Relaxed structures from a DFT study of gaseous Cu(NEt2); name: (diethylamido)copper

They can include metastable forms and fragments. An ion may have rearranged or come apart. Learned potentials proposed many of the starting structures.

The neutral form of Cu(NEt2) (4 C, 1 Cu, 10 H and 1 N atoms, singlet), relaxed in ωB97X-D3(BJ):
16
pbc="F F F"
Cu -0.476 1.287 1.493
C -1.567 -1.52 1.177
C -0.785 -1.065 -0.048
N 0.075 0.059 0.245
C 0.8 0.527 -0.914
C 1.673 1.733 -0.592
H -0.879 -1.757 2.005
H -2.176 -2.413 0.964
H -2.253 -0.723 1.519
H -1.5 -0.846 -0.874
H -0.169 -1.917 -0.409
H 1.452 -0.289 -1.295
H 0.123 0.784 -1.761
H 2.269 2.049 -1.463
H 1.05 2.593 -0.284
H 2.362 1.498 0.235

The cation of Cu(NEt2) (4 C, 1 Cu, 10 H and 1 N atoms, charge +1, doublet), relaxed in ωB97X-D3(BJ):
16
pbc="F F F"
Cu -0.038 1.01 1.793
C -1.623 -1.46 1.159
C -0.793 -1.112 -0.064
N -0.005 0.082 0.142
C 0.807 0.543 -0.961
C 1.618 1.772 -0.59
H -0.977 -1.649 2.033
H -2.212 -2.372 0.987
H -2.335 -0.651 1.396
H -1.426 -0.955 -0.958
H -0.098 -1.932 -0.332
H 1.455 -0.295 -1.283
H 0.132 0.743 -1.815
H 2.225 2.113 -1.441
H 0.958 2.609 -0.305
H 2.311 1.553 0.239

The anion of Cu(NEt2) (4 C, 1 Cu, 10 H and 1 N atoms, charge -1, doublet), relaxed in ωB97X-D3(BJ):
16
pbc="F F F"
Cu -0.636 1.46 1.49
C -1.545 -1.539 1.179
C -0.783 -1.028 -0.041
N 0.008 0.132 0.254
C 0.775 0.522 -0.894
C 1.705 1.695 -0.601
H -0.842 -1.775 1.995
H -2.132 -2.445 0.942
H -2.234 -0.764 1.555
H -1.524 -0.85 -0.867
H -0.139 -1.86 -0.425
H 1.396 -0.334 -1.265
H 0.131 0.796 -1.773
H 2.305 1.97 -1.488
H 1.124 2.578 -0.285
H 2.39 1.442 0.225
